Relaxed structures from a DFT study of an O vacancy near the interface of SiO2 on Si(001)

They can include metastable forms and reference structures, such as a clean host or a free molecule. Learned potentials proposed many of the starting structures, and made any amorphous part.

A reaction's end (FH7O85Si166), relaxed in r2SCAN:
259
Lattice="12.1738 0 0 0 12.1738 0 -0.3008 0.1299 29.8115" pbc="T T T"
O 5.973 6.075 0.089
Si 9.366 11.247 0.104
O 3.817 1.39 0.2
Si 2.47 8.951 0.39
Si 2.267 0.923 0.528
O 10.423 10.087 0.477
Si 4.484 5.554 0.624
Si 11.737 7.677 0.628
Si 7.12 10.568 0.621
Si 5.297 1.922 0.683
Si 11.913 3.913 0.722
Si 7.462 6.624 0.657
Si 9.564 3.286 0.881
O 9.883 0.307 1.002
Si 2.327 10.983 1.672
Si 3.523 7.342 1.815
Si 6.118 0.082 1.915
Si 1.12 2.436 1.936
Si 7.207 8.592 1.925
Si 10.914 9.431 1.922
Si 8.417 4.971 2.021
Si 12.108 5.869 1.979
Si 4.828 3.739 2.055
Si 9.665 1.397 2.208
Si 4.176 11.564 3.139
Si 5.328 8.014 3.234
Si 0.518 10.422 3.16
Si 2.923 3.145 3.303
Si 1.769 6.646 3.255
Si 9.042 9.096 3.327
Si 7.807 0.693 3.425
Si 11.585 1.788 3.439
Si 6.647 4.291 3.399
Si 10.249 5.56 3.379
Si 1.126 8.555 4.541
Si 3.546 1.226 4.554
Si 5.995 6.185 4.636
Si 4.751 9.808 4.624
Si 10.878 3.683 4.686
Si 2.368 4.921 4.715
Si 8.44 10.966 4.665
Si 12.123 12.117 4.718
Si 7.205 2.488 4.779
Si 9.652 7.347 4.758
Si 1.778 0.618 6.011
Si 5.33 1.842 6.014
Si 0.522 4.313 6.04
Si 4.204 5.536 6.034
Si 11.521 7.979 6.019
Si 2.929 9.164 5.972
Si 6.591 10.376 6.009
Si 10.256 11.567 6.045
Si 9.064 3.079 6.072
Si 7.8 6.742 6.059
Si 9.659 1.239 7.4
Si 1.141 2.462 7.365
Si 4.776 3.684 7.377
Si 8.427 4.906 7.411
Si -0.075 6.141 7.388
Si 3.564 7.359 7.376
Si 7.201 8.568 7.409
Si 10.875 9.767 7.418
Si 2.353 10.978 7.378
Si 5.978 12.204 7.376
Si 7.806 0.653 8.739
Si 11.489 1.867 8.739
Si 2.956 3.09 8.737
Si 10.267 5.528 8.747
Si 1.749 6.731 8.748
Si 4.164 11.589 8.749
Si 6.598 4.274 8.758
Si 5.383 7.946 8.767
Si 9.037 9.161 8.773
Si 0.526 10.409 8.758
Si -0.078 0.071 10.121
Si 3.56 1.266 10.099
Si 7.209 2.466 10.135
Si 10.889 3.696 10.108
Si 2.362 4.901 10.117
Si 5.981 6.095 10.128
Si 9.629 7.315 10.129
Si 1.119 8.56 10.087
Si 4.777 9.778 10.112
Si 8.428 11.017 10.106
Si 11.471 7.939 11.447
Si 2.942 9.151 11.44
Si 1.741 0.697 11.486
Si 5.366 1.864 11.491
Si 9.054 3.099 11.469
Si 0.555 4.276 11.482
Si 4.166 5.493 11.518
Si 7.807 6.686 11.501
Si 6.597 10.415 11.461
Si 10.254 11.652 11.462
Si 2.341 10.995 12.748
Si -0.052 6.112 12.799
Si 3.537 7.35 12.836
Si 7.175 8.561 12.773
Si 10.825 9.782 12.755
Si 5.996 0.057 12.855
Si 9.687 1.317 12.854
Si 1.166 2.496 12.934
Si 4.751 3.658 12.908
Si 8.426 4.86 12.904
Si 0.5 10.383 14.047
Si 8.977 9.209 14.1
Si 4.127 11.573 14.148
Si 7.846 0.739 14.19
Si 10.332 5.508 14.165
Si 1.733 6.71 14.216
Si 5.368 7.987 14.159
Si 11.487 1.927 14.285
Si 6.569 4.225 14.282
Si 2.976 3.067 14.387
Si 9.684 7.393 15.387
Si 5.975 6.169 15.48
Si 1.093 8.594 15.451
Si 8.392 11.046 15.469
Si -0.109 12.142 15.462
Si 4.769 9.786 15.553
Si 3.57 1.112 15.662
Si 10.931 3.787 15.689
Si 2.382 4.986 15.717
Si 7.16 2.399 15.755
Si 7.93 6.6 16.662
Si 11.321 8.375 16.736
Si 1.77 0.082 16.847
Si 2.83 9.335 16.822
Si 6.441 10.922 16.777
Si 10.315 11.319 16.782
Si 8.887 3.577 16.902
Si 5.554 1.042 16.987
Si 4.3 5.581 16.999
Si 0.575 4.48 17.163
O 8.273 5.081 17.166
O 10.784 9.818 17.282
O 2.322 10.793 17.349
H 4.761 4.34 17.692
O 7.816 7.644 17.91
H 10.076 12.156 17.986
O 11.654 7.547 18.088
O 1.244 0.718 18.245
O 1.051 3.274 18.166
O 3.044 8.378 18.158
O 6.855 10.168 18.191
O 9.233 3.098 18.433
Si 4.146 7.274 18.649
Si 11.858 6.072 18.703
Si 7.003 8.685 18.83
O 10.384 5.465 19.011
O 5.509 8.084 19.003
Si 1.605 2.063 19.066
Si 4.651 1.31 19.186
O 3.223 2.095 19.186
Si 9.697 4.128 19.607
O 4.405 11.981 19.805
O 0.493 6.309 20.087
O 3.744 6.588 20.1
O 5.642 2.128 20.178
H 2.686 5.138 20.244
O 7.816 8.819 20.214
O 0.821 1.919 20.476
O 10.816 3.391 20.473
F 2.336 4.295 20.46
O 8.441 4.608 20.47
H 2.17 11.015 20.549
O 6.115 5.72 20.782
Si 3.497 11.399 21.036
O 10.608 0.859 21.142
O 8.019 1.467 21.062
O 8.742 11.139 21.121
Si 11.572 2.173 21.189
H 1.952 8.612 21.242
Si 4.755 6.36 21.386
Si 6.567 2.021 21.499
Si 7.291 4.91 21.534
Si 8.123 9.705 21.533
Si 9.124 0.439 21.644
Si 0.535 6.89 21.596
O 4.183 10.095 21.702
O 1.801 7.872 21.833
O 11.314 7.645 21.933
O 6.733 3.506 22.122
O 5.117 7.728 22.137
O 3.357 0.368 22.173
O 6.725 9.869 22.32
O 4.091 5.282 22.373
O 9.191 9.008 22.506
O 5.878 1.057 22.616
O 0.727 5.655 22.615
Si 5.25 9.271 22.583
O 11.792 2.628 22.726
O 7.782 5.827 22.777
O 3.928 2.686 23.148
Si 4.352 1.136 23.186
O 9.961 4.526 23.188
Si 10.419 8.206 23.153
O 9.024 0.536 23.26
Si 3.9 4.226 23.579
Si 8.977 5.629 23.85
Si 11.011 3.489 23.85
O 9.803 6.999 24.049
Si 1.075 5.294 24.143
O 2.458 4.492 24.244
O 11.32 9.115 24.158
O 4.985 9.406 24.182
O 11.303 0.219 24.433
Si 9.856 0.921 24.582
O 4.254 0.441 24.654
O -0.087 4.318 24.727
O 5.046 4.466 24.707
O 10.115 2.504 24.762
O 1.709 11.979 24.929
O 1.164 6.654 24.994
O 4.823 7.021 25.109
O 8.417 5.123 25.27
Si 5.441 8.478 25.436
O 7.068 8.472 25.58
Si 0.231 12.136 25.574
Si 3.097 12.26 25.732
Si 11.19 9.349 25.769
O 9.078 0.425 25.885
Si 4.955 5.598 25.86
O 9.594 9.408 26.021
O -0.231 10.718 26.248
Si 1.121 7.356 26.446
O 0.324 1.289 26.543
O 2.26 8.506 26.488
O 11.86 8.108 26.586
Si 8.09 9.248 26.579
O 2.917 1.374 26.709
Si 7.762 5.062 26.738
O 6.291 5.731 26.75
O 3.323 10.984 26.694
O 3.676 5.253 26.765
O 7.47 10.732 26.791
O 4.82 8.943 26.863
O 7.47 3.534 27.162
Si 3.327 9.462 27.234
Si 8.285 12.077 27.169
Si 1.564 1.908 27.435
O 1.757 3.53 27.595
O 1.371 6.188 27.562
O 7.276 1.018 27.743
Si 2.47 4.995 27.798
O 8.739 5.852 27.768
O 8.205 8.46 27.983
O 9.329 11.713 28.349
Si 7.29 2.502 28.385
Si 8.748 7.146 28.778
O 3.021 9.381 28.826
O 1.277 1.199 28.866
H -0.158 4.287 29.125
O 5.895 2.601 29.221
H 6.036 10.48 29.187
O 8.561 2.789 29.336
O 3.147 5.154 29.266
O 10.274 7.416 29.319
O 0.673 8.457 29.804

A reaction's end (FH7O85Si166), relaxed in r2SCAN:
259
Lattice="12.1738 0 0 0 12.1738 0 -0.3008 0.1299 29.8115" pbc="T T T"
O 0.973 8.329 0.002
O 5.971 6.077 0.094
Si 9.367 11.249 0.112
O 3.815 1.39 0.208
Si 2.467 8.955 0.406
Si 2.265 0.924 0.538
O 10.423 10.088 0.485
Si 4.482 5.555 0.629
Si 11.736 7.677 0.635
Si 7.121 10.57 0.627
Si 5.296 1.923 0.69
Si 11.912 3.914 0.732
Si 7.462 6.626 0.658
Si 9.563 3.288 0.89
O 9.883 0.308 1.01
Si 2.324 10.986 1.686
Si 3.521 7.343 1.824
Si 6.116 0.083 1.923
Si 1.119 2.437 1.946
Si 7.207 8.593 1.929
Si 10.912 9.431 1.929
Si 8.416 4.975 2.027
Si 12.107 5.871 1.988
Si 4.826 3.74 2.062
Si 9.664 1.398 2.216
Si 4.176 11.566 3.149
Si 5.328 8.015 3.241
Si 0.515 10.423 3.171
Si 2.923 3.146 3.311
Si 1.768 6.647 3.264
Si 9.04 9.097 3.334
Si 7.806 0.694 3.433
Si 11.584 1.789 3.449
Si 6.645 4.293 3.405
Si 10.247 5.561 3.387
Si 3.545 1.228 4.564
Si 5.994 6.186 4.643
Si 1.125 8.556 4.55
Si 4.751 9.809 4.632
Si 10.876 3.684 4.695
Si 2.367 4.922 4.724
Si 8.44 10.968 4.673
Si 12.121 12.118 4.729
Si 7.204 2.49 4.786
Si 9.651 7.348 4.765
Si 1.777 0.619 6.021
Si 5.33 1.844 6.023
Si 0.52 4.314 6.05
Si 4.202 5.537 6.042
Si 11.52 7.98 6.027
Si 2.929 9.165 5.981
Si 6.591 10.377 6.017
Si 9.062 3.08 6.081
Si 7.799 6.743 6.066
Si 10.254 11.568 6.055
Si 5.978 0.031 7.385
Si 9.657 1.24 7.41
Si 1.14 2.464 7.375
Si 4.774 3.686 7.386
Si 8.425 4.908 7.419
Si 12.097 6.142 7.397
Si 3.563 7.36 7.385
Si 7.201 8.569 7.416
Si 10.875 9.768 7.427
Si 2.354 10.979 7.389
Si 7.804 0.654 8.75
Si 11.487 1.868 8.75
Si 2.955 3.091 8.746
Si 6.596 4.277 8.766
Si 10.265 5.529 8.755
Si 1.748 6.732 8.756
Si 5.383 7.947 8.775
Si 9.036 9.16 8.781
Si 0.527 10.41 8.767
Si 4.165 11.59 8.761
Si -0.078 0.072 10.131
Si 3.559 1.267 10.11
Si 7.208 2.47 10.142
Si 10.887 3.7 10.118
Si 2.361 4.903 10.126
Si 5.98 6.098 10.137
Si 9.628 7.314 10.138
Si 1.12 8.56 10.096
Si 4.779 9.777 10.123
Si 8.426 11.015 10.113
Si 2.942 9.151 11.45
Si 1.741 0.697 11.497
Si 5.366 1.869 11.499
Si 9.05 3.105 11.478
Si 0.554 4.277 11.492
Si 4.163 5.498 11.527
Si 7.806 6.687 11.512
Si 11.472 7.937 11.456
Si 6.599 10.411 11.474
Si 10.252 11.649 11.468
Si -0.05 6.112 12.81
Si 3.537 7.353 12.85
Si 7.178 8.558 12.792
Si 10.824 9.78 12.762
Si 2.341 10.994 12.76
Si 5.997 0.058 12.859
Si 9.682 1.317 12.854
Si 1.166 2.498 12.944
Si 4.751 3.665 12.915
Si 8.42 4.865 12.919
Si 8.985 9.204 14.116
Si 0.496 10.378 14.057
Si 7.846 0.741 14.193
Si 10.332 5.509 14.174
Si 1.733 6.713 14.232
Si 5.367 7.986 14.176
Si 4.13 11.578 14.152
Si 11.482 1.918 14.283
Si 6.56 4.236 14.3
Si 2.979 3.074 14.394
Si 9.697 7.389 15.411
Si 5.962 6.175 15.515
Si 1.091 8.596 15.468
Si 8.4 11.051 15.471
Si -0.114 12.138 15.465
Si 4.776 9.796 15.559
Si 3.572 1.12 15.663
Si 10.917 3.771 15.684
Si 2.389 4.99 15.733
Si 7.148 2.397 15.757
Si 7.934 6.602 16.676
Si 1.768 0.098 16.84
Si 11.332 8.372 16.776
Si 2.833 9.357 16.818
Si 6.452 10.932 16.779
Si 10.318 11.315 16.797
Si 8.872 3.568 16.9
Si 5.548 1.042 16.998
Si 0.562 4.461 17.141
Si 4.29 5.589 17.05
O 8.263 5.074 17.166
O 10.784 9.815 17.308
O 2.325 10.814 17.343
H 4.753 4.345 17.734
O 7.854 7.647 17.927
H 10.078 12.157 17.998
O 11.674 7.551 18.143
O 1.235 0.738 18.232
O 1.034 3.29 18.188
O 3.048 8.406 18.152
O 6.9 10.185 18.186
O 9.209 3.085 18.432
Si 11.829 6.038 18.675
Si 4.148 7.319 18.672
Si 7.03 8.701 18.825
O 10.348 5.46 18.988
O 5.532 8.115 18.957
Si 1.596 2.069 19.076
Si 4.638 1.3 19.199
O 3.213 2.092 19.2
Si 9.668 4.123 19.6
O 4.399 11.975 19.819
O 0.477 6.131 20.099
O 5.631 2.126 20.182
O 3.726 6.777 20.17
O 7.815 8.832 20.226
H 1.622 4.922 20.324
F 2.279 4.253 20.436
O 0.792 1.9 20.472
O 10.801 3.398 20.462
O 8.412 4.612 20.46
H 2.163 11.007 20.558
O 6.08 5.731 20.766
H 2.391 7.922 20.991
Si 3.487 11.378 21.048
O 8.011 1.495 21.079
O 8.711 11.161 21.136
O 10.586 0.867 21.154
Si 11.551 2.175 21.185
Si 4.737 6.378 21.402
Si 6.551 2.033 21.507
Si 7.259 4.922 21.52
Si 0.503 6.918 21.548
O 1.611 8.082 21.537
Si 8.116 9.717 21.546
Si 9.104 0.455 21.662
O 4.203 10.084 21.706
O 11.264 7.594 21.922
O 6.701 3.524 22.118
O 3.361 0.35 22.189
O 5.126 7.713 22.212
O 4.064 5.285 22.367
O 6.731 9.859 22.355
O 9.201 9.032 22.506
O 5.875 1.066 22.628
O 0.807 5.727 22.598
Si 5.251 9.271 22.613
O 11.783 2.657 22.713
O 7.756 5.84 22.762
O 3.918 2.685 23.149
Si 4.347 1.134 23.194
O 9.934 4.537 23.172
Si 10.403 8.197 23.151
O 9.016 0.556 23.278
Si 3.891 4.228 23.574
Si 11 3.517 23.836
Si 8.945 5.634 23.84
Si 1.091 5.328 24.132
O 9.766 7.005 24.051
O 11.331 9.086 24.149
O 2.45 4.488 24.247
O 4.978 9.424 24.211
O 11.306 0.237 24.432
Si 9.862 0.943 24.591
O 4.256 0.452 24.669
O -0.103 4.377 24.689
O 5.039 4.481 24.698
O 10.127 2.528 24.764
O 1.712 11.986 24.937
O 1.192 6.678 24.997
O 4.804 7.035 25.135
O 8.39 5.118 25.258
Si 5.434 8.488 25.458
O 7.062 8.472 25.595
Si 0.231 12.139 25.573
Si 3.097 12.268 25.744
Si 11.193 9.342 25.759
O 9.095 0.45 25.902
Si 4.943 5.601 25.863
O 9.596 9.402 26.005
O -0.235 10.715 26.231
Si 1.128 7.364 26.456
O 2.261 8.518 26.512
O 0.319 1.285 26.553
O 11.862 8.108 26.587
Si 8.096 9.253 26.578
O 2.913 1.382 26.721
Si 7.752 5.066 26.736
O 3.322 10.996 26.711
O 3.669 5.238 26.767
O 6.279 5.729 26.754
O 7.484 10.742 26.783
O 4.823 8.956 26.889
O 7.469 3.539 27.171
Si 8.295 12.086 27.174
Si 3.329 9.475 27.255
Si 1.557 1.908 27.446
O 1.743 3.531 27.607
O 1.371 6.19 27.566
O 7.28 1.021 27.751
Si 2.465 4.992 27.804
O 8.735 5.865 27.754
O 8.217 8.474 27.988
Si 7.29 2.505 28.392
O 9.332 11.715 28.357
Si 8.748 7.151 28.776
O 3.022 9.395 28.846
O 1.273 1.197 28.878
H -0.16 4.288 29.136
O 5.895 2.602 29.229
H 6.038 10.484 29.191
O 8.561 2.793 29.344
O 3.145 5.156 29.271
O 10.274 7.413 29.324

A reaction's end (FH7O85Si166), relaxed in r2SCAN:
259
Lattice="12.1738 0 0 0 12.1738 0 -0.3008 0.1299 29.8115" pbc="T T T"
O 5.985 6.039 0.107
Si 9.354 11.245 0.095
O 3.813 1.371 0.203
Si 2.466 8.947 0.385
O 10.414 10.079 0.446
Si 2.258 0.919 0.519
Si 4.496 5.529 0.642
Si 11.727 7.672 0.603
Si 7.114 10.547 0.618
Si 5.285 1.907 0.703
Si 11.909 3.891 0.716
Si 7.471 6.583 0.679
Si 9.564 3.264 0.884
O 9.884 0.284 1.012
Si 2.32 10.973 1.662
Si 3.522 7.327 1.802
Si 6.115 0.059 1.915
Si 1.115 2.419 1.938
Si 7.21 8.567 1.918
Si 10.907 9.423 1.893
Si 8.419 4.935 2.038
Si 12.103 5.858 1.953
Si 4.82 3.715 2.077
Si 9.664 1.377 2.212
Si 0.514 10.4 3.142
Si 4.172 11.54 3.129
Si 1.767 6.623 3.234
Si 5.329 7.987 3.221
Si 2.915 3.119 3.31
Si 9.048 9.072 3.31
Si 7.807 0.665 3.423
Si 11.586 1.762 3.439
Si 6.647 4.254 3.407
Si 10.26 5.532 3.372
Si 3.546 1.196 4.548
Si 1.126 8.528 4.519
Si 5.994 6.155 4.622
Si 4.752 9.78 4.608
Si 10.885 3.657 4.681
Si 2.363 4.902 4.706
Si 9.659 7.321 4.74
Si 8.448 10.935 4.651
Si -0.045 12.086 4.708
Si 7.209 2.453 4.781
Si 1.785 0.581 6.004
Si 5.332 1.805 6.004
Si 0.528 4.282 6.036
Si 4.204 5.507 6.019
Si 7.805 6.704 6.032
Si 11.529 7.943 6.001
Si 2.932 9.13 5.952
Si 6.598 10.338 5.986
Si 10.265 11.527 6.03
Si 9.072 3.043 6.062
Si 9.673 1.197 7.381
Si 1.152 2.427 7.353
Si 4.779 3.652 7.357
Si 8.434 4.873 7.391
Si -0.068 6.108 7.379
Si 3.569 7.329 7.36
Si 7.204 8.522 7.378
Si 10.884 9.725 7.399
Si 2.365 10.937 7.364
Si 5.989 12.162 7.353
Si 7.821 0.602 8.71
Si 11.501 1.822 8.721
Si 2.97 3.049 8.722
Si 6.603 4.24 8.731
Si 10.273 5.487 8.729
Si 1.763 6.692 8.735
Si 5.393 7.91 8.746
Si 9.04 9.097 8.736
Si 0.539 10.359 8.737
Si 4.185 11.539 8.729
Si 3.585 1.216 10.069
Si 7.226 2.424 10.088
Si 10.899 3.653 10.083
Si 2.386 4.863 10.101
Si 5.991 6.06 10.103
Si 9.637 7.269 10.112
Si 1.135 8.517 10.076
Si 4.8 9.736 10.104
Si 8.423 10.942 10.056
Si -0.067 12.192 10.092
Si 1.77 0.624 11.442
Si 5.402 1.814 11.449
Si 9.056 3.057 11.433
Si 0.572 4.232 11.446
Si 11.485 7.888 11.428
Si 2.965 9.1 11.425
Si 10.247 11.556 11.391
Si 4.192 5.454 11.508
Si 7.81 6.647 11.482
Si 6.621 10.364 11.461
Si 9.638 1.204 12.741
Si 10.837 9.727 12.734
Si 2.36 10.935 12.736
Si -0.029 6.061 12.773
Si 3.565 7.309 12.834
Si 7.199 8.511 12.784
Si 6.018 12.198 12.84
Si 1.198 2.431 12.856
Si 4.82 3.604 12.865
Si 8.434 4.824 12.877
Si 0.522 10.288 14.031
Si 11.477 1.737 14.072
Si 10.346 5.454 14.12
Si 9.013 9.153 14.107
Si 4.154 11.523 14.124
Si 7.851 0.718 14.195
Si 1.758 6.655 14.199
Si 5.39 7.946 14.177
Si 3.038 2.989 14.288
Si 6.606 4.189 14.3
Si 10.867 3.523 15.414
Si 9.761 7.351 15.408
Si 8.392 11.013 15.45
Si -0.097 12.075 15.392
Si 5.998 6.129 15.51
Si 1.111 8.523 15.471
Si 3.599 1.076 15.616
Si 2.488 4.884 15.608
Si 4.795 9.766 15.559
Si 7.205 2.383 15.818
Si 0.556 4.148 16.693
Si 7.982 6.599 16.651
Si 10.319 11.319 16.731
Si 1.771 0.086 16.784
Si 11.363 8.362 16.825
Si 2.839 9.343 16.805
Si 6.461 10.907 16.799
Si 9.007 3.585 16.911
Si 5.539 1.034 17.005
F 11.884 5.523 16.987
Si 4.299 5.554 17.023
O 8.424 5.1 17.143
O 10.781 9.83 17.243
O 2.3 10.802 17.317
H 4.766 4.322 17.728
O 7.88 7.637 17.907
H 10.103 12.192 17.916
O 0.917 3.371 18.094
O 3.062 8.407 18.143
O 1.232 0.785 18.159
O 6.908 10.159 18.207
O 11.71 7.734 18.271
O 9.599 3.311 18.413
H 1.262 5.813 18.563
Si 4.137 7.29 18.652
Si 7.039 8.661 18.827
O 5.54 8.072 18.921
Si 1.517 2.138 18.98
Si 0.07 6.464 19.11
Si 4.55 1.369 19.182
O 3.138 2.233 19.177
O 10.955 5.505 19.392
Si 9.911 4.312 19.672
O 4.245 12.041 19.784
O 3.75 6.682 20.116
O 5.577 2.134 20.181
O 7.821 8.768 20.239
O 8.539 4.906 20.286
O 0.726 2.057 20.394
O 0.727 7.06 20.447
H 2.042 11.112 20.645
O 10.594 3.352 20.739
O 6.132 5.771 20.768
O 7.981 1.339 20.981
O 8.809 11.063 21.139
Si 3.406 11.448 21.06
O 10.63 0.804 21.162
Si 11.522 2.165 21.245
Si 6.595 2.034 21.442
Si 7.395 5.002 21.416
Si 4.751 6.38 21.364
Si 9.127 0.39 21.626
Si 8.072 9.687 21.552
O 4.053 10.101 21.705
O 6.929 3.535 21.933
Si 0.574 7.228 22.018
H 2.11 8.864 22.07
O 3.376 0.423 22.195
O 5.097 7.747 22.152
O 11.25 7.801 22.208
O 6.615 9.969 22.191
O 4.08 5.27 22.322
O 5.892 1.177 22.641
O 1.745 8.168 22.622
Si 5.188 9.306 22.55
O 0.68 5.777 22.739
O 7.859 5.848 22.72
O 8.994 8.994 22.672
O 11.822 2.581 22.784
O 9.004 0.546 23.237
Si 4.363 1.201 23.207
O 3.896 2.738 23.18
O 10.026 4.578 23.268
Si 10.263 8.29 23.366
Si 3.89 4.286 23.586
Si 11.026 3.471 23.892
Si 8.965 5.634 23.883
Si 1.046 5.317 24.239
O 9.703 7.031 24.226
O 4.994 9.459 24.159
O 2.468 4.584 24.269
O 11.149 9.235 24.344
O 11.256 0.204 24.484
Si 9.808 0.913 24.583
O 4.24 0.484 24.664
O 5.042 4.532 24.706
O 10.079 2.495 24.765
O -0.05 4.25 24.785
O 1.673 12.013 24.96
O 1.058 6.638 25.145
O 4.813 7.077 25.099
O 8.314 5.069 25.242
Si 5.433 8.533 25.422
O 7.059 8.524 25.602
Si 0.201 12.181 25.622
Si 3.075 0.13 25.739
O 8.985 0.413 25.858
Si 4.93 5.66 25.863
Si 11.14 9.435 25.956
O 9.559 9.474 26.273
O -0.25 10.802 26.381
O 0.3 1.364 26.546
O 2.241 8.543 26.505
Si 1.09 7.405 26.556
O 2.899 1.426 26.706
Si 7.714 5.084 26.734
O 11.848 8.187 26.725
Si 8.016 9.275 26.683
O 3.303 11.032 26.708
O 3.64 5.329 26.76
O 6.257 5.782 26.767
O 4.805 8.998 26.846
O 7.382 10.756 26.868
O 7.413 3.573 27.201
Si 3.315 9.505 27.237
Si 8.229 12.099 27.179
Si 1.549 1.964 27.436
O 1.741 3.585 27.592
O 7.231 1.051 27.744
O 8.727 5.887 27.719
O 1.382 6.258 27.687
Si 2.468 5.037 27.825
O 8.066 8.447 28.069
O 9.297 11.756 28.347
Si 7.263 2.522 28.405
Si 8.719 7.134 28.787
O 3.024 9.403 28.83
O 1.27 1.237 28.861
H -0.168 4.243 29.116
H 6.013 10.463 29.195
O 5.881 2.618 29.257
O 8.556 2.779 29.336
O 3.181 5.113 29.278
O 10.255 7.426 29.294
O 0.669 8.456 29.792
